Relaxed structures: amorphous Ge37Sn13Te29Se21

A learned potential made each cell by melting and quenching, and DFT then relaxed it at 0 K.

A cell of the glass, with its volume free (37 Ge, 21 Se, 13 Sn and 29 Te atoms), relaxed in r2SCAN+rVV10:
100
Lattice="14.2855 0 0 0 14.2855 0 0 0 14.2855" pbc="T T T"
Se 6.674 2.229 0.082
Te 9.323 9.194 0.31
Ge 1.044 0.6 0.366
Ge 13.552 3.702 0.404
Ge 1.436 6.927 0.461
Te 12.649 1.082 0.568
Ge 1.374 12.367 0.586
Sn 9.453 3.521 0.716
Te 13.643 8.606 0.664
Ge 4.973 9.567 0.961
Ge 10.996 11.412 1.046
Te 4.03 4.347 1.38
Ge 7.255 11.598 1.414
Te 11.685 5.312 1.703
Ge 3.582 11.618 1.723
Se 9.249 13.14 1.876
Se 5.307 13.359 1.872
Te 7.769 5.741 2.007
Sn 2.931 1.43 2.464
Te 13.893 12.136 2.546
Ge 2.508 6.119 2.637
Ge 6.069 4.046 3.082
Te 4.09 8.185 3.083
Se 9.488 2.429 3.248
Te 0.695 3.106 3.237
Ge 7.112 1.657 3.459
Ge 9.075 8.993 3.453
Se 7.087 10.515 3.655
Ge 1.496 13.601 3.793
Ge 9.915 4.861 3.913
Sn 12.64 1.421 4.148
Sn 0.833 9.464 4.237
Se 2.998 11.626 4.154
Se 12.645 7.783 4.441
Te 10.846 10.928 4.461
Ge 6.394 7.655 4.697
Ge 1.86 5.045 4.926
Ge 8.883 12.702 5.281
Te 3.953 1.27 5.389
Te 5.28 5.173 5.355
Ge 13.725 5.831 5.444
Te 11.933 3.879 5.741
Sn 5.077 12.76 5.78
Te 0.096 14.017 5.99
Te 9.175 7.546 6.113
Se 10.844 14.149 6.104
Te 2.548 7.867 6.153
Te 7.114 1.69 6.283
Sn 8.031 4.695 6.324
Ge 11.686 9.142 6.398
Te 14.056 10.669 6.841
Ge 1.788 1.723 7.024
Te 5.621 8.829 7.119
Ge 9.521 1.39 7.296
Ge 8.69 11.414 7.534
Se 3.126 12.186 7.668
Se 13.503 6.564 7.806
Ge 0.752 8.481 7.827
Ge 8.082 9.035 7.981
Se 6.513 12.054 8.628
Ge 2.87 0.055 8.701
Te 2.603 4.201 8.74
Ge 10.943 2.905 8.851
Te 6.661 4.593 8.93
Se 13.382 2.501 8.978
Te 10.738 5.465 9.156
Te 10.506 12.265 9.288
Ge 9.095 0.19 9.415
Ge 0.174 4.693 9.49
Sn 4.234 10.379 9.635
Ge 4.525 6.104 9.928
Te 4.986 1.224 9.988
Se 1.569 8.736 10.077
Ge 8.45 5.995 10.244
Ge 6.904 13.783 10.213
Se 14.1 12.417 10.261
Ge 8.438 8.452 10.419
Te 11.941 9.079 10.84
Ge 1.898 13.466 10.787
Se 9.922 1.889 10.878
Se 6.141 8.407 11.239
Ge 14.253 10.237 11.202
Ge 13.471 5.789 11.61
Sn 12.842 1.25 11.731
Sn 9.642 10.741 11.837
Se 3.331 11.943 11.892
Ge 6.866 3.124 11.989
Se 4.784 4.629 11.983
Te 1.571 1.457 12.138
Se 12.222 3.817 12.432
Se 8.381 5.249 12.548
Te 7.066 12.7 12.606
Te 1.501 5.154 12.854
Se 11.346 12.511 13.063
Sn 6.091 6.627 13.405
Sn 11.335 7.328 13.436
Te 3.062 8.671 13.485
Ge 0.937 10.308 13.514
Sn 4.928 0.281 13.644
Sn 9.405 0.117 13.735

A cell of the glass, with its volume free (37 Ge, 21 Se, 13 Sn and 29 Te atoms), relaxed in r2SCAN+rVV10:
100
Lattice="14.266 0 0 0 14.266 0 0 0 14.266" pbc="T T T"
Te 3.813 9.913 0.194
Te 3.255 4.722 0.486
Ge 7.422 13.06 0.546
Sn 13.62 2.365 0.852
Te 10.404 9.026 1.11
Ge 5.93 11.146 1.226
Ge 2.496 12.05 1.184
Te 10.047 1.101 1.338
Te 9.978 12.489 1.253
Ge 0.797 4.778 1.36
Te 6.85 7.049 1.395
Sn 3.54 1.861 1.45
Ge 9.775 5.819 2.108
Sn 7.075 0.995 2.235
Sn 13.104 8.374 2.479
Ge 0.694 10.788 2.501
Se 1.131 1.468 2.597
Se 11.915 4.072 2.711
Ge 6.836 9.391 2.764
Se 13.226 12.541 2.821
Te 4.523 12.782 2.785
Se 8.474 3.928 3.35
Sn 4.15 5.792 3.462
Se 4.944 3.028 3.721
Te 1.044 6.142 3.686
Sn 9.346 9.819 3.77
Ge 12.525 6.075 4.051
Te 4.774 8.835 4.234
Te 7.663 13.142 4.417
Ge 10.497 3.474 4.69
Sn 0.538 13.607 4.713
Sn 7.157 5.915 4.761
Ge 11.565 11.777 4.797
Se 9.549 7.308 4.932
Te 2.06 11.158 4.88
Se 12.67 9.429 5.082
Te 10.506 0.891 5.457
Te 2.259 1.641 5.832
Ge 4.884 2.285 6.03
Ge 6.322 0.115 6.278
Se 13.376 3.251 6.309
Ge 11.732 5.077 6.298
Se 3.932 5.752 6.328
Ge 2.518 7.931 6.433
Se 13.121 12.673 6.673
Se 4.392 12.973 6.732
Ge 1.537 4.479 6.801
Ge 0.169 10.5 6.807
Sn 5.995 10.549 6.859
Te 7.603 4.14 6.953
Se 9.633 10.776 6.974
Sn 10.937 8.405 7.086
Ge 12.079 1.579 7.519
Ge 4.942 4.123 8.046
Te 0.565 6.858 8.028
Ge 2.036 1.188 8.427
Te 4.153 8.775 8.4
Ge 7.504 13.88 8.503
Sn 9.636 5.533 8.574
Te 7.633 8.078 8.61
Se 10.35 2.648 8.894
Se 1.962 11.75 8.901
Ge 13.908 0.6 9.043
Se 2.258 3.537 9.04
Ge 3.833 13.668 9.191
Ge 10.195 11.229 9.28
Te 10.002 13.822 9.474
Te 6.556 11.702 9.57
Te 6.249 1.631 9.713
Te 12.678 10.421 9.727
Ge 6.006 6.158 9.811
Ge 14.231 12.575 10.038
Te 12.739 5.024 10.103
Ge 2.249 6.575 10.207
Ge 8.911 9.395 10.516
Se 7.965 4.77 10.745
Sn 3.437 10.32 10.816
Se 1.207 8.676 11.115
Ge 13.221 1.637 11.188
Ge 11.231 3.13 11.2
Se 10.564 7.78 11.32
Ge 0.526 5.213 11.645
Se 5.1 6.952 11.964
Ge 6.069 0.761 12.207
Ge 8.967 6.279 12.302
Te 1.06 2.699 12.455
Se 7.509 9.887 12.475
Ge 0.452 12.749 12.501
Se 8.054 13.65 12.524
Te 4.347 13.114 12.566
Te 12.436 14.008 12.867
Sn 10.832 10.88 13.049
Ge 9.097 2.022 13.119
Ge 7.07 7.624 13.104
Ge 1.258 8.558 13.594
Te 6.484 2.797 13.792
Te 13.708 10.631 13.832
Te 10.243 4.693 13.928
Te 13.756 6.466 13.868
Ge 2.199 14.02 13.86

A cell of the glass, with its volume free (37 Ge, 21 Se, 13 Sn and 29 Te atoms), relaxed in r2SCAN+rVV10:
100
Lattice="14.388 0 0 0 14.388 0 0 0 14.388" pbc="T T T"
Se 1.952 0.833 0.334
Ge 8.943 2.364 0.253
Te 10.138 4.791 0.486
Te 6.08 13.787 0.68
Sn 4.213 4.218 0.804
Sn 0.798 7.99 0.905
Te 9.299 8.611 0.94
Sn 13.746 12.806 0.971
Ge 8.751 13.004 1.011
Ge 12.027 9.199 1.163
Te 13.729 4.033 1.294
Ge 10.395 0.673 1.46
Te 6.861 2.934 1.792
Te 5.43 9.874 2.032
Ge 0.847 2.02 2.135
Ge 7.737 5.499 2.079
Te 3.016 6.806 2.471
Se 0.681 10.184 2.538
Te 11.514 11.552 2.544
Ge 5.912 12.281 2.821
Se 2.379 13.701 3.143
Te 13.442 0.491 3.311
Sn 11.385 2.937 3.26
Se 8.267 12.286 3.372
Ge 1.07 5.19 3.506
Se 2.433 3.054 3.573
Se 12.745 7.148 3.638
Se 9.424 5.264 4.144
Sn 3.167 9.346 4.143
Sn 7.845 9.47 4.055
Te 5.611 4.666 4.339
Ge 13.757 9.197 4.34
Ge 4.243 13.16 4.444
Te 8.804 1.463 4.727
Ge 0.707 13.112 4.916
Ge 12.25 11.056 5.174
Se 5.196 0.749 5.38
Ge 7.903 3.875 5.363
Se 10.371 9.406 5.616
Ge 1.76 6.028 5.774
Te 12.673 3.69 5.904
Sn 11.195 6.72 5.868
Te 5.267 7.997 5.987
Se 6.763 11.238 6.117
Se 3.124 11.81 6.064
Te 1.114 8.543 6.256
Sn 3.151 2.449 6.603
Ge 4.166 5.557 6.602
Se 1.041 0.545 6.744
Te 10.176 12.797 7.015
Ge 8.4 0.39 7.154
Sn 12.548 1.048 7.297
Ge 14.375 5.168 7.26
Ge 4.819 10.284 7.415
Ge 5.95 13.925 7.492
Ge 8.101 4.067 7.851
Sn 8.693 10.359 7.896
Te 13.916 11.689 8.418
Te 8.768 6.501 8.536
Te 12.909 6.985 8.497
Ge 1.736 13.308 8.586
Te 9.712 2.118 8.682
Se 1.171 3.734 8.819
Te 4.754 1.484 9.09
Ge 11.854 13.337 9.179
Ge 6.21 3.609 9.384
Ge 13.691 2.229 9.518
Te 4.628 5.678 9.623
Se 5.898 9.194 9.646
Se 7.942 12.443 9.873
Se 1.982 8.158 10.048
Te 10.877 9.529 10.243
Ge 6.81 7.028 10.337
Sn 0.258 6.109 10.825
Te 0.362 0.173 10.883
Ge 6.283 11.19 11.009
Ge 11.047 6.851 11.06
Sn 1.3 10.518 11.1
Te 4.156 12.55 11.332
Te 12.267 3.549 11.357
Sn 10.25 12.277 11.403
Ge 2.818 3.537 11.481
Ge 6.929 3.582 11.752
Ge 13.116 9.65 11.757
Te 8.716 1.745 12.146
Ge 3.492 7.677 12.176
Ge 7.322 5.962 12.555
Ge 1.164 1.983 12.724
Se 13.003 7.381 12.654
Te 4.873 2.436 12.893
Te 2.064 5.491 13.219
Ge 9.556 6.823 13.204
Se 6.611 10.31 13.202
Ge 13.219 2.397 13.525
Se 2.369 9.473 13.613
Se 12.214 10.943 13.622
Ge 9.063 10.968 13.716
Se 11.967 0.247 13.921
Ge 4.529 11.602 14.006
Te 5.66 6.64 14.375

A cell of the glass, with its volume free (37 Ge, 21 Se, 13 Sn and 29 Te atoms), relaxed in r2SCAN+rVV10:
100
Lattice="14.25 0 0 0 14.25 0 0 0 14.25" pbc="T T T"
Te 7.591 12.483 0.231
Te 0.476 11.97 0.428
Te 14.188 6.636 0.493
Te 12.225 0.678 0.867
Sn 4.898 13.697 1.056
Ge 4.743 2.556 1.199
Ge 12.838 3.33 1.198
Te 4.234 10.852 1.272
Sn 11.711 7.935 1.404
Ge 9.339 10.607 1.396
Ge 5.948 8.598 1.466
Te 8.073 5.957 1.627
Ge 1.038 2.836 1.803
Te 8.238 2.11 1.915
Sn 5.271 5.27 1.903
Se 1.808 0.628 2.431
Ge 8.151 13.806 2.426
Sn 2.258 7.316 2.504
Sn 1.597 10.266 2.494
Ge 13.956 13.585 2.522
Sn 10.401 4.013 3.074
Se 2.148 4.279 3.4
Te 12.868 10.137 3.4
Te 10.131 12.417 3.421
Se 4.85 7.362 3.53
Se 6.085 13.63 3.705
Se 12.763 5.519 4.133
Se 7.131 9.975 4.5
Te 11.788 1.593 4.628
Te 9.842 8.087 4.57
Se 1.885 11.853 4.641
Sn 6.269 1.942 4.727
Ge 4.891 11.151 4.653
Ge 1.499 2.87 5.335
Ge 6.483 4.787 5.384
Se 1.491 7.916 5.353
Ge 13.492 8.804 5.543
Sn 13.516 12.659 5.538
Ge 13.264 3.601 5.623
Te 9.045 4.133 5.645
Ge 9.191 10.862 5.796
Se 3.984 1.225 5.873
Ge 11.815 6.947 5.881
Ge 2.907 9.862 5.957
Sn 7.359 7.746 6.062
Se 7.983 0.81 6.66
Te 2.341 4.72 7.073
Ge 7.761 12.663 7.135
Ge 10.458 1.253 7.164
Te 1.118 0.068 7.278
Te 5.112 12.075 7.276
Se 13.559 10.431 7.408
Se 11.115 13.098 7.414
Ge 4.039 2.833 7.642
Se 6.146 3.923 7.675
Ge 10.272 5.888 7.743
Sn 13.925 6.508 8.128
Ge 1.638 10.452 8.083
Te 12.324 4.047 8.221
Te 4.459 7.852 8.27
Se 8.076 9.24 8.252
Ge 5.869 10.002 8.909
Ge 13.702 0.97 9.26
Te 11.554 7.975 9.315
Ge 1.91 12.688 9.309
Ge 2.442 8.72 9.725
Sn 7.628 1.757 9.818
Te 7.954 12.818 9.794
Ge 3.839 1.76 9.884
Te 8.648 4.704 9.905
Ge 10.756 12.671 9.866
Se 1.465 2.28 10.424
Ge 4.193 13.474 10.409
Te 1.403 6.405 10.609
Te 10.614 1.073 10.702
Te 13.864 12.887 10.685
Te 4.777 3.919 11.162
Ge 10.979 4.056 11.154
Sn 6.732 6.671 11.255
Ge 5.629 11.045 11.269
Ge 11.605 6.476 11.467
Sn 10.083 9.919 11.649
Te 3.164 9.986 11.826
Se 13.619 9.704 11.99
Ge 13.778 7.334 12.256
Se 7.078 1.159 12.542
Ge 13.222 0.979 12.589
Te 7.318 9.32 12.603
Ge 1.549 1.255 12.687
Se 3.207 13.751 12.668
Te 13.401 3.692 12.8
Se 10.296 7.573 13.156
Ge 6.083 3.178 13.374
Se 9.86 3.879 13.419
Ge 7.721 5.089 13.358
Ge 9.392 1.333 13.533
Se 10.833 11.595 13.804
Te 2.577 3.438 13.985
Te 4.248 7.049 14.159
Ge 12.773 10.149 14.241

A cell of the glass, with its volume free (37 Ge, 21 Se, 13 Sn and 29 Te atoms), relaxed in r2SCAN+rVV10:
100
Lattice="14.3484 0 0 0 14.3484 0 0 0 14.3484" pbc="T T T"
Te 11.33 3.013 0.039
Sn 7.384 8.84 0.167
Te 1.28 2.429 0.582
Sn 11.944 7.614 0.791
Te 5.833 11.259 0.99
Se 7.608 0.125 1.142
Se 9.587 6.221 1.221
Te 4.153 4.297 1.349
Sn 2.378 12.011 1.538
Te 9.805 9.892 1.602
Ge 6.893 4.283 1.902
Te 1.049 9.39 1.915
Ge 12.611 11.789 1.989
Se 6.316 7.399 2.245
Se 0.137 13.463 2.257
Se 10.907 13.624 2.497
Ge 9.554 4.109 2.634
Ge 6.861 1.815 2.723
Ge 4.801 9.328 2.909
Te 1.086 5.823 3.07
Ge 12.991 6.736 3.125
Ge 9.407 11.932 3.193
Ge 6.933 12.014 3.235
Se 4.593 1.07 3.27
Ge 11.772 4.651 3.708
Te 12.957 2.357 3.946
Sn 8.51 8.062 3.872
Ge 2.413 8.031 4.044
Ge 5.161 13.364 4.309
Ge 12.385 10.808 4.453
Te 3.074 11.816 4.498
Se 6.557 10.066 4.668
Te 8.43 0.97 4.945
Ge 4.569 4.076 4.927
Te 8.171 5.134 4.94
Ge 12.948 8.394 4.989
Se 2.311 2.98 5.265
Se 10.122 11.142 5.326
Sn 1.275 14.307 5.359
Ge 11.265 1.256 5.666
Ge 10.654 5.191 5.811
Sn 0.965 5.464 6.035
Se 0.809 8.493 5.953
Te 3.765 6.271 6.305
Te 13.79 11.985 6.366
Ge 5.398 13.926 6.684
Te 11.181 7.564 6.801
Ge 4.764 9.894 6.882
Ge 7.011 1.384 7.236
Se 5.684 3.385 7.275
Ge 12.074 13.756 7.435
Te 10.717 3.163 7.505
Se 3.248 0.046 7.616
Se 13.999 0.956 7.588
Se 6.117 11.922 7.847
Sn 3.017 2.782 7.876
Te 6.551 8.006 7.992
Te 2.553 10.963 8.568
Sn 13.602 3.716 8.685
Se 9.68 10.832 8.834
Ge 9.692 6.202 9.162
Se 13.556 9.042 9.231
Ge 7.913 9.426 9.644
Ge 7.946 1.775 9.662
Te 1.594 5.723 9.794
Ge 4.525 12.396 9.812
Sn 0.868 0.045 10.004
Sn 5.044 5.16 10.241
Te 10.317 0.734 10.255
Te 7.982 4.283 10.447
Ge 1.398 9.463 10.418
Ge 8.501 12.829 10.379
Te 11.841 5.304 10.608
Ge 13.833 7.083 10.561
Te 12.741 12.652 10.644
Ge 11.099 10.137 10.915
Sn 4.224 8.529 10.987
Te 13.804 2.203 11.217
Te 9.136 7.821 11.304
Te 6.237 10.703 11.264
Te 3.663 2.75 11.399
Te 6.5 0.447 11.547
Ge 0.323 11.223 11.835
Ge 1.406 4.089 12.213
Se 5.419 6.559 12.613
Te 9.33 11.701 12.692
Ge 0.161 7.794 12.845
Te 1.735 13.238 12.908
Ge 10.498 0.973 13.031
Se 3.429 9.892 13.223
Se 13.231 9.87 13.286
Ge 9.634 4.884 13.38
Ge 8.091 1.334 13.511
Ge 3.258 5.743 13.598
Sn 11.817 12.955 13.618
Se 7.371 3.642 13.854
Se 13.565 5.876 13.93
Sn 3.993 1.717 14.23
Ge 2.253 8.074 14.228
Ge 14.19 0.304 14.285

A cell of the glass, with its volume free (37 Ge, 21 Se, 13 Sn and 29 Te atoms), relaxed in r2SCAN+rVV10:
100
Lattice="14.4086 0 0 0 14.4086 0 0 0 14.4086" pbc="T T T"
Sn 4.628 6.72 0.226
Sn 11.629 10.024 0.46
Se 1.489 11.852 0.494
Ge 5.094 13.147 0.565
Sn 4.031 2.776 0.692
Ge 13.796 5.923 0.652
Ge 8.416 5.314 0.915
Ge 7.205 9.435 0.854
Ge 2.758 13.828 1.048
Se 6.197 0.888 1.091
Ge 9.146 13.718 1.33
Te 11.873 12.78 1.401
Te 1.981 4.919 1.512
Te 10.473 1.762 1.629
Ge 14.401 2.877 1.749
Se 6.403 4.418 1.98
Sn 3.17 10.003 1.96
Te 13.848 8.952 2.138
Ge 10.317 6.483 2.28
Te 9.533 9.267 2.418
Se 5.245 11.706 2.527
Se 5.722 8.304 2.922
Te 12.883 4.795 3.069
Sn 14.257 11.773 3.219
Ge 2.214 0.082 3.416
Se 3.694 1.978 3.496
Ge 6.21 6.108 3.625
Ge 9.764 3.403 3.723
Ge 7.599 14.027 3.838
Se 0.034 0.688 4.198
Sn 1.813 3.889 4.259
Te 7.387 2.199 4.694
Sn 12.273 8.442 4.688
Te 2.384 10.611 4.87
Te 8.51 6.036 4.981
Te 4.398 5.195 5.241
Sn 7.665 9.108 5.185
Ge 3.094 13.128 5.249
Ge 5.577 13.271 5.304
Te 11.498 2.347 5.47
Te 12.609 11.273 5.542
Se 9.234 13.126 5.529
Se 0.292 7.775 6.16
Se 5.952 11.096 6.279
Ge 9.995 0.682 6.735
Ge 14.403 0.836 6.744
Ge 3.905 7.521 6.685
Ge 0.368 10.263 6.934
Se 0.728 3.328 7.14
Se 11.587 5.921 7.105
Te 9.858 9.551 7.187
Ge 7.831 1.811 7.264
Se 2.132 13.976 7.271
Ge 7.684 5.933 7.482
Se 6.283 7.896 7.481
Ge 4.251 3.324 7.743
Te 5.912 0.082 7.761
Sn 7.907 12.03 7.902
Ge 9.78 7.115 8.111
Ge 13.454 7.097 8.151
Ge 6.715 3.767 8.394
Te 11.313 13.636 8.461
Te 3.38 5.792 8.738
Se 12.881 9.243 8.955
Ge 4.197 11.796 9.111
Se 10.965 3.107 9.254
Te 2.404 9.657 9.426
Ge 0.942 3.4 9.504
Sn 0.636 12.437 9.551
Te 3.396 2.283 10.141
Se 6.211 10.575 10.129
Ge 11.805 1.092 10.191
Ge 14.024 5.573 10.159
Te 14.381 1.081 10.519
Ge 5.419 6.426 10.508
Te 10.012 6.887 10.684
Ge 11.673 4.827 10.797
Ge 4.597 8.861 10.791
Te 7.269 3.769 10.95
Sn 9.229 12.386 11.28
Te 2.973 12.967 11.368
Te 7.019 14.376 11.515
Sn 12.395 8.959 11.637
Se 13.637 11.59 11.888
Te 0.321 7.189 12.054
Ge 4.883 3.301 12.212
Se 3.822 5.574 12.236
Te 10.918 0.246 12.5
Ge 1.772 10.733 12.457
Ge 5.972 11.994 12.71
Ge 11.194 4.186 13.151
Te 4.386 9.467 13.414
Te 13.67 3.438 13.577
Te 7.387 7.109 13.636
Sn 13.607 13.789 13.569
Se 8.293 11.425 13.659
Ge 8.094 0.76 13.821
Se 2.084 1.236 14.094
Te 11.184 6.685 14.081
Ge 9.118 3.13 14.172
